Relaxed surfaces of MoSi2 (P6222)

Miller indices refer to the conventional cell with roughly a = 4.5 Å, c = 13.5 Å. A slab's termination, or an adsorbate's site, needn't be the most stable one. Unless it was free, the lattice is the bulk crystal's, which may come from another functional.

A (0001) slab (6 Mo and 12 Si atoms), relaxed in r2SCAN with the first 6 atoms held:
18
Lattice="4.5301 0 0 -2.265 3.9231 0 0 0 25.8268" pbc="T T F"
Si 3.412 0.646 11.789
Mo 1.133 1.962 11.789
Si -1.147 3.277 11.789
Mo 0 0 14.038
Si 2.265 1.296 14.038
Si 0 2.628 14.038
Si 0.006 1.264 7.314
Si 2.259 2.659 7.314
Mo 2.265 0 7.462
Si 2.293 1.338 9.533
Si -0.027 2.585 9.533
Mo 0 0 9.568
Mo -1.133 1.962 16.249
Si 1.119 0.642 16.3
Si 1.146 3.281 16.3
Mo 0 0 18.441
Si 2.3 1.325 18.532
Si -0.035 2.598 18.532

A (10-12) slab (24 Mo and 48 Si atoms), relaxed in r2SCAN:
72
Lattice="4.5301 0 0 0 15.6113 0 0 0 29.2876" pbc="T T F"
Si 4.46 13.378 7.319
Si 1.172 11.339 7.957
Si 2.282 0.529 8.542
Si 2.303 8.543 8.489
Mo 2.222 13.683 8.461
Mo 3.382 10.808 9.044
Si 1.133 5.572 9.136
Mo 0.008 0.022 9.638
Si 4.458 2.682 9.631
Mo 0.022 7.826 9.562
Si 0.003 13.077 9.663
Si 1.102 10.063 10.093
Mo 3.422 4.936 10.19
Si 2.287 7.183 10.586
Mo 2.253 1.932 10.682
Si 2.217 12.333 10.651
Si 2.264 14.926 10.684
Si 1.175 4.188 11.235
Si 3.401 9.431 11.209
Si 4.492 1.264 11.822
Si 0.033 6.451 11.825
Mo 0.003 11.693 11.834
Si 4.524 14.319 11.847
Si 3.416 3.552 12.358
Mo 1.139 8.728 12.368
Si 2.281 0.638 12.928
Mo 2.286 5.81 12.962
Si 2.279 11.019 12.951
Mo 2.261 13.616 12.957
Mo 1.14 2.868 13.52
Si 3.394 8.075 13.501
Si 0.018 5.16 14.063
Si 4.51 10.353 14.068
Si 4.526 12.964 14.072
Mo 4.526 15.564 14.088
Si 3.41 2.223 14.648
Si 1.145 7.418 14.64
Si 2.283 4.482 15.225
Mo 2.261 9.689 15.2
Si 2.261 12.289 15.215
Si 2.245 14.899 15.219
Si 1.129 1.567 15.787
Mo 3.405 6.773 15.767
Mo 0.021 3.832 16.326
Mo 4.526 11.636 16.331
Si 0.014 14.234 16.337
Si 0.016 9.004 16.36
Mo 3.404 0.913 16.92
Si 1.15 6.089 16.93
Si 2.259 10.934 17.441
Si 2.298 3.19 17.463
Si 2.227 8.377 17.465
Mo 2.268 13.56 17.454
Si 1.136 0.211 18.079
Si 3.44 5.453 18.052
Mo 4.518 7.709 18.605
Si 4.529 10.327 18.604
Si 4.482 12.92 18.637
Si 0.022 2.459 18.702
Mo 1.157 4.705 19.097
Si 3.367 15.19 19.194
Mo 2.273 9.619 19.649
Si 2.268 12.176 19.625
Mo 2.287 1.816 19.726
Si 2.193 6.96 19.657
Si 3.398 4.069 20.151
Mo 1.117 14.445 20.244
Si 0.017 9.112 20.746
Si 0.038 1.098 20.798
Mo 4.487 11.57 20.827
Si 3.437 13.913 21.331
Si 2.195 11.875 21.968

A (10-12) slab (24 Mo and 48 Si atoms), relaxed in r2SCAN:
72
Lattice="4.5301 0 0 0 15.6113 0 0 0 29.2876" pbc="T T F"
Si 4.437 13.251 7.302
Si 1.19 11.31 7.954
Si 2.278 0.511 8.531
Si 2.305 8.532 8.496
Mo 2.22 13.67 8.458
Mo 3.389 10.796 9.038
Si 1.129 5.566 9.132
Mo 0.003 0.033 9.647
Si 4.462 2.685 9.627
Mo 0.026 7.82 9.567
Si 0 13.088 9.656
Si 1.105 10.056 10.097
Mo 3.422 4.93 10.191
Si 2.288 7.174 10.59
Si 2.216 12.331 10.644
Mo 2.253 1.931 10.681
Si 2.263 14.926 10.682
Si 1.177 4.186 11.233
Si 3.403 9.428 11.21
Si 4.493 1.267 11.825
Si 0.035 6.453 11.822
Mo 0 11.694 11.826
Si 4.521 14.321 11.847
Si 3.415 3.553 12.357
Mo 1.141 8.73 12.372
Si 2.281 0.637 12.929
Si 2.281 11.018 12.949
Mo 2.286 5.81 12.962
Mo 2.259 13.616 12.959
Mo 1.14 2.868 13.519
Si 3.395 8.074 13.501
Si 0.019 5.159 14.061
Si 4.51 10.355 14.067
Si 4.525 12.964 14.071
Mo 4.526 15.563 14.089
Si 3.412 2.224 14.648
Si 1.147 7.418 14.639
Si 2.284 4.482 15.227
Mo 2.261 9.69 15.198
Si 2.26 12.288 15.217
Si 2.245 14.898 15.22
Si 1.13 1.568 15.786
Mo 3.405 6.774 15.769
Mo 0.021 3.832 16.325
Mo 4.524 11.637 16.329
Si 0.016 14.235 16.339
Si 0.016 9.005 16.359
Mo 3.406 0.911 16.915
Si 1.15 6.089 16.93
Si 2.256 10.932 17.44
Si 2.3 3.189 17.466
Si 2.228 8.374 17.463
Mo 2.265 13.559 17.461
Si 1.138 0.214 18.078
Si 3.442 5.455 18.055
Mo 4.518 7.71 18.607
Si 4.528 10.327 18.606
Si 4.481 12.922 18.643
Si 0.023 2.468 18.698
Mo 1.157 4.712 19.096
Si 3.37 15.197 19.191
Mo 2.268 9.609 19.641
Si 2.265 12.165 19.631
Mo 2.291 1.821 19.72
Si 2.197 6.957 19.661
Si 3.394 4.076 20.155
Mo 1.123 14.457 20.25
Si 0.04 1.109 20.792
Si 0.013 9.131 20.756
Mo 4.485 11.583 20.83
Si 3.455 13.943 21.334
Si 2.172 12.002 21.985

A (11-22) slab (30 Mo and 60 Si atoms), relaxed in r2SCAN:
90
Lattice="7.8463 0 0 0 14.2362 0 0 0 24.6207" pbc="T T F"
Si 1.334 3.612 7.275
Mo 3.938 3.546 7.402
Si 6.457 3.628 7.354
Si 4.466 1.093 7.739
Si 7.256 1.094 7.688
Mo 1.965 1.162 7.781
Si 2.624 5.676 8.048
Si 5.154 5.665 8.049
Si 5.302 12.78 7.981
Si 2.608 12.864 7.954
Mo 7.825 5.627 8.138
Mo 0.004 12.872 8.101
Si 4.547 10.247 8.333
Si 7.291 10.426 8.364
Mo 1.957 10.355 8.454
Si 1.334 7.829 8.594
Si 6.482 7.721 8.69
Mo 3.903 7.789 8.777
Si 5.23 2.853 9.437
Si 2.596 2.82 9.511
Mo 7.835 2.85 9.477
Si 0.67 0.349 9.808
Si 3.259 0.323 9.816
Mo 5.882 0.375 9.816
Si 1.277 12.078 10.144
Mo 3.979 12.087 10.144
Si 6.571 12.089 10.135
Mo 3.902 4.928 10.205
Si 1.294 4.962 10.154
Si 6.526 4.976 10.172
Mo 5.95 9.562 10.44
Si 0.685 9.586 10.488
Si 3.293 9.614 10.476
Si 2.591 7.121 10.809
Mo 0 7.091 10.87
Si 5.214 7.103 10.858
Si 1.312 2.102 11.603
Mo 3.912 2.1 11.625
Si 6.514 2.089 11.649
Mo 1.979 13.825 11.968
Si 4.589 13.85 11.964
Si 7.206 13.837 11.98
Si 2.6 4.235 12.31
Si 5.216 4.235 12.31
Mo 7.829 4.235 12.31
Si 2.682 11.353 12.31
Si 5.257 11.353 12.31
Mo 7.842 11.353 12.31
Si 7.206 8.87 12.641
Mo 1.979 8.881 12.652
Si 4.589 8.856 12.657
Si 1.312 6.368 13.018
Mo 3.912 6.371 12.996
Si 6.514 6.382 12.971
Si 2.591 1.349 13.812
Mo 0 1.38 13.751
Si 5.214 1.367 13.763
Si 0.685 13.121 14.132
Si 3.293 13.093 14.144
Mo 5.95 13.144 14.181
Mo 3.902 3.543 14.416
Si 6.526 3.494 14.449
Si 1.294 3.509 14.467
Si 1.277 10.629 14.477
Mo 3.979 10.62 14.476
Si 6.571 10.617 14.486
Si 0.67 8.121 14.812
Si 3.259 8.147 14.805
Mo 5.882 8.095 14.805
Mo 7.835 5.621 15.143
Si 2.596 5.65 15.109
Si 5.23 5.617 15.184
Mo 3.903 0.681 15.843
Si 6.482 0.749 15.931
Si 1.334 0.641 16.027
Mo 1.957 12.352 16.167
Si 7.291 12.28 16.257
Si 4.547 12.459 16.288
Mo 7.825 2.843 16.483
Mo 0.004 9.834 16.52
Si 2.624 2.794 16.573
Si 5.154 2.805 16.571
Si 5.302 9.927 16.639
Si 2.608 9.842 16.666
Mo 1.965 7.309 16.84
Si 4.466 7.378 16.881
Si 7.256 7.376 16.933
Mo 3.938 4.924 17.219
Si 6.457 4.843 17.266
Si 1.334 4.858 17.346

A (10-13) slab (24 Mo and 48 Si atoms), relaxed in r2SCAN with the first 30 atoms held:
72
Lattice="4.5301 0 0 2.265 17.9072 0 0 0 25.9205" pbc="T T F"
Si 4.541 1.676 10.735
Si 1.118 4.662 10.733
Si 2.265 7.633 10.749
Si 5.677 10.631 10.733
Si 4.519 13.614 10.735
Si 4.53 16.175 11.22
Mo 2.265 0.812 11.725
Mo 3.398 3.797 11.725
Mo 4.53 6.781 11.725
Mo 3.398 9.766 11.725
Mo 2.265 12.75 11.725
Si 2.265 15.294 12.23
Si 1.147 2.932 12.717
Si 2.265 5.93 12.702
Si 5.648 8.901 12.717
Si 4.541 11.887 12.715
Si 6.785 17.856 12.715
Mo 4.53 14.446 13.204
Si 3.383 2.083 13.69
Si 4.53 5.054 13.706
Si 3.412 8.052 13.69
Si 2.254 11.035 13.692
Si 4.541 17.004 13.692
Si 2.265 13.597 14.177
Mo 1.133 1.218 14.682
Mo 2.265 4.203 14.682
Mo 1.133 7.187 14.682
Mo 4.53 10.172 14.682
Mo 2.265 16.141 14.682
Si 4.53 12.716 15.187
Mo 2.33 1.927 7.537
Si 2.164 4.381 7.773
Si 2.27 16.276 7.838
Si 4.551 10.338 7.898
Si 3.438 13.286 7.944
Si 3.382 7.28 7.962
Si 4.585 0.868 8.169
Mo 4.503 3.397 8.801
Mo 2.275 9.406 8.789
Mo 4.525 15.408 8.815
Mo 1.128 6.431 8.866
Mo 5.679 12.398 8.864
Si 4.558 17.899 9.162
Si 3.401 5.49 9.715
Si 4.54 8.581 9.67
Si 3.376 11.513 9.724
Si 2.279 14.536 9.728
Si 2.187 2.518 9.836
Mo 2.275 17.05 10.311
Si 4.545 3.354 15.643
Si 3.389 0.314 15.691
Si 3.407 6.334 15.706
Si 2.293 9.256 15.715
Si 4.458 15.228 15.721
Mo 2.268 11.811 16.073
Si 1.142 5.465 16.677
Si 2.242 14.316 16.732
Si 3.357 17.36 16.692
Si 2.266 2.388 16.754
Si 4.527 8.549 16.834
Si 4.52 11.02 17.19
Mo 3.385 4.515 17.532
Mo 5.657 16.471 17.549
Mo 4.528 1.564 17.621
Mo 2.222 7.546 17.608
Mo 4.502 13.462 17.603
Si 2.485 10.02 18.167
Si 1.091 3.703 18.448
Si 2.269 0.628 18.513
Si 4.462 6.685 18.488
Si 3.42 15.573 18.478
Si 2.266 12.44 18.61

A (11-21) slab (60 Mo and 120 Si atoms), relaxed in r2SCAN:
180
Lattice="7.8463 0 0 0 27.3699 0 0 0 25.7489" pbc="T T F"
Si 6.591 26.974 7.267
Si 1.277 27.109 7.316
Mo 3.921 27.015 7.422
Si 7.292 10.615 7.899
Si 1.389 4.101 8.022
Si 4.699 10.901 7.996
Si 5.249 17.827 7.997
Si 3.354 24.693 8.039
Mo 3.951 4.072 8.147
Si 6.465 4.128 8.075
Mo 7.828 17.801 8.12
Si 2.504 17.854 8.066
Si 0.602 24.601 8.06
Mo 2.024 10.874 8.155
Mo 5.865 24.648 8.158
Mo 0.012 6.209 8.535
Si 2.658 6.268 8.46
Si 5.2 6.285 8.456
Mo 3.873 19.949 8.546
Si 1.21 19.979 8.462
Si 6.513 19.996 8.458
Si 7.284 1.634 8.75
Si 4.565 1.653 8.708
Si 6.533 8.427 8.681
Si 1.378 8.477 8.703
Si 5.234 22.183 8.656
Mo 2.003 1.695 8.825
Mo 3.931 8.526 8.814
Si 3.311 15.347 8.774
Si 0.496 15.453 8.807
Si 2.538 22.102 8.783
Mo 5.85 15.433 8.854
Mo 7.803 22.187 8.855
Si 1.291 12.885 9.412
Si 6.497 12.976 9.447
Mo 3.911 12.898 9.508
Si 2.638 26.616 9.521
Si 5.21 26.644 9.529
Mo 0.032 26.613 9.573
Si 5.249 3.683 10.246
Si 0.678 10.526 10.22
Si 3.319 10.512 10.249
Mo 5.958 10.523 10.243
Si 1.276 17.405 10.243
Mo 2.004 24.193 10.232
Mo 0.012 3.706 10.288
Si 2.632 3.712 10.309
Mo 3.87 17.394 10.278
Si 6.48 17.371 10.301
Si 4.589 24.223 10.276
Si 7.194 24.232 10.274
Si 1.323 5.908 10.639
Si 6.557 5.911 10.644
Si 5.183 19.597 10.638
Mo 3.943 5.905 10.694
Si 2.575 19.618 10.653
Mo 7.794 19.576 10.693
Mo 1.916 14.967 10.937
Si 0.692 1.301 10.992
Si 3.294 1.282 11.016
Mo 5.922 1.289 10.996
Mo 0.035 8.111 11.009
Si 2.631 8.136 10.952
Si 5.269 8.142 10.987
Si 4.554 14.973 10.973
Si 7.146 14.961 11.001
Si 1.261 21.825 11.018
Mo 3.892 21.818 11.031
Si 6.487 21.831 10.966
Mo 0.008 12.571 11.714
Si 2.643 12.564 11.691
Si 5.201 12.55 11.692
Si 6.576 26.247 11.798
Si 1.303 26.264 11.791
Mo 3.923 26.257 11.795
Si 1.345 3.31 12.489
Mo 3.951 3.307 12.506
Si 6.549 3.31 12.546
Mo 1.996 10.139 12.488
Si 4.618 10.148 12.5
Si 7.246 10.154 12.475
Si 2.564 16.992 12.523
Si 5.204 16.993 12.485
Mo 7.809 16.993 12.505
Si 0.641 23.84 12.532
Si 3.259 23.857 12.512
Mo 5.871 23.855 12.517
Mo 0.023 5.53 12.874
Si 2.641 5.53 12.874
Si 5.251 5.53 12.874
Si 1.263 19.215 12.874
Mo 3.879 19.215 12.874
Si 6.495 19.215 12.874
Si 4.618 0.913 13.249
Mo 3.951 7.754 13.243
Si 6.549 7.751 13.203
Si 0.641 14.59 13.217
Si 3.259 14.574 13.237
Mo 5.871 14.576 13.232
Si 2.564 21.439 13.226
Mo 7.809 21.437 13.244
Mo 1.996 0.922 13.26
Si 7.246 0.907 13.274
Si 1.345 7.751 13.26
Si 5.204 21.438 13.264
Si 1.303 12.167 13.958
Mo 3.923 12.174 13.953
Si 6.576 12.184 13.951
Mo 0.008 25.86 14.035
Si 2.643 25.866 14.058
Si 5.201 25.881 14.057
Mo 0.035 2.95 14.74
Si 3.294 9.779 14.733
Si 1.261 16.606 14.731
Mo 3.892 16.613 14.718
Si 7.146 23.469 14.748
Si 2.631 2.925 14.796
Si 5.269 2.919 14.762
Si 0.692 9.76 14.757
Mo 5.922 9.772 14.753
Si 6.487 16.599 14.783
Mo 1.916 23.464 14.812
Si 4.554 23.457 14.776
Si 6.557 5.149 15.104
Si 1.323 5.153 15.11
Mo 3.943 5.155 15.055
Si 2.575 18.813 15.096
Si 5.183 18.834 15.11
Mo 7.794 18.855 15.056
Si 2.632 7.349 15.44
Si 6.48 21.059 15.448
Si 0.678 0.535 15.529
Si 3.319 0.549 15.5
Mo 5.958 0.538 15.506
Mo 0.012 7.355 15.461
Si 5.249 7.378 15.503
Mo 2.004 14.237 15.517
Si 4.589 14.208 15.473
Si 7.194 14.198 15.475
Si 1.276 21.026 15.506
Mo 3.87 21.036 15.47
Mo 0.032 11.818 16.176
Si 2.638 11.815 16.228
Si 5.21 11.787 16.22
Mo 3.911 25.533 16.241
Si 1.291 25.546 16.337
Si 6.497 25.454 16.302
Mo 3.931 2.535 16.935
Mo 2.003 9.366 16.924
Mo 7.803 16.244 16.894
Si 0.496 22.977 16.942
Mo 5.85 22.998 16.895
Si 1.378 2.584 17.046
Si 4.565 9.408 17.041
Si 7.284 9.427 16.999
Si 2.538 16.329 16.966
Si 3.311 23.084 16.975
Si 6.533 2.634 17.067
Si 5.234 16.248 17.093
Mo 0.012 4.851 17.213
Mo 3.873 18.482 17.203
Si 2.658 4.793 17.289
Si 5.2 4.776 17.293
Si 6.513 18.435 17.291
Si 1.21 18.451 17.287
Mo 2.024 0.187 17.594
Mo 3.951 6.989 17.602
Mo 5.865 13.783 17.59
Mo 7.828 20.629 17.629
Si 6.465 6.933 17.674
Si 1.389 6.96 17.727
Si 3.354 13.738 17.71
Si 0.602 13.83 17.689
Si 2.504 20.577 17.682
Si 4.699 0.16 17.753
Si 7.292 0.446 17.85
Si 5.249 20.603 17.752
Mo 3.921 11.416 18.327
Si 1.277 11.322 18.433
Si 6.591 11.457 18.482

A (0001) slab (24 Mo and 48 Si atoms), relaxed in r2SCAN:
72
Lattice="4.5301 0 0 0 15.6926 0 0 0 28.0762" pbc="T T F"
Si 0.054 5.031 7.348
Si 2.211 14.585 7.348
Mo 4.471 0.033 7.409
Si 2.274 1.384 7.362
Si 4.521 2.539 7.362
Mo 2.324 3.89 7.409
Si 3.373 4.616 9.513
Si 3.422 15 9.513
Si 1.13 0.653 9.556
Mo 3.398 1.962 9.618
Si 1.135 3.27 9.556
Mo 1.103 5.869 9.591
Si 3.431 7.229 9.58
Si 1.089 8.504 9.567
Si 1.176 11.111 9.567
Si 3.364 12.387 9.58
Mo 1.162 13.747 9.591
Mo 3.398 9.808 9.719
Si 2.232 1.311 11.803
Si 0.033 2.612 11.803
Mo 2.266 3.936 11.794
Si 4.505 5.253 11.763
Si 2.286 6.535 11.787
Mo 0.007 7.844 11.824
Si 2.225 9.161 11.794
Si 0.04 10.455 11.794
Mo 2.258 11.771 11.824
Si 4.509 13.081 11.787
Si 2.29 14.362 11.763
Mo 4.529 15.679 11.794
Mo 2.262 0.003 14.028
Si 4.529 1.293 14.03
Si 2.266 2.63 14.03
Mo 0.003 3.92 14.028
Si 2.268 5.225 14.041
Si 0.003 6.545 14.035
Mo 2.268 7.849 14.049
Si 0.001 9.139 14.046
Si 2.264 10.476 14.046
Mo 4.527 11.767 14.049
Si 2.262 13.071 14.035
Si 4.527 14.391 14.041
Si 2.305 1.315 16.282
Si 4.49 2.608 16.282
Mo 2.272 3.925 16.253
Si 0.021 5.234 16.289
Si 2.24 6.516 16.313
Mo 0.001 7.833 16.282
Si 2.298 9.158 16.273
Si 4.497 10.458 16.273
Mo 2.264 11.783 16.282
Si 0.025 13.1 16.313
Si 2.244 14.381 16.289
Mo 4.523 15.691 16.253
Mo 1.133 1.962 18.357
Si 3.441 0.658 18.509
Si 3.354 3.265 18.509
Si 1.166 4.54 18.497
Mo 3.368 5.901 18.485
Si 3.4 8.499 18.52
Mo 1.133 9.808 18.459
Si 3.395 11.116 18.52
Mo 3.427 13.715 18.485
Si 1.099 15.075 18.497
Si 1.108 7.154 18.563
Si 1.157 12.462 18.563
Si 2.319 6.739 20.729
Mo 0.059 7.88 20.667
Si 2.256 9.23 20.714
Si 0.009 10.386 20.714
Mo 2.206 11.736 20.667
Si 4.476 12.877 20.729
